Relaxed surfaces of ZrOTe (P4/nmm)

Miller indices refer to the conventional cell with roughly a = 3.7 Å, c = 9.3 Å. A slab's termination, or an adsorbate's site, needn't be the most stable one. Unless it was free, the lattice is the bulk crystal's, which may come from another functional.

A (001) slab (4 O, 4 Te and 4 Zr atoms), relaxed in r2SCAN:
12
Lattice="3.6559 0 0 0 3.6559 0 0 0 30.0306" pbc="T T F"
Te 2.742 2.742 7.501
Zr 0.914 0.914 9.17
O 2.742 0.914 10.368
O 0.914 2.742 10.368
Zr 2.742 2.742 11.566
Te 0.914 0.914 13.235
Te 2.742 2.742 16.796
Zr 0.914 0.914 18.465
O 2.742 0.914 19.662
O 0.914 2.742 19.662
Zr 2.742 2.742 20.86
Te 0.914 0.914 22.53
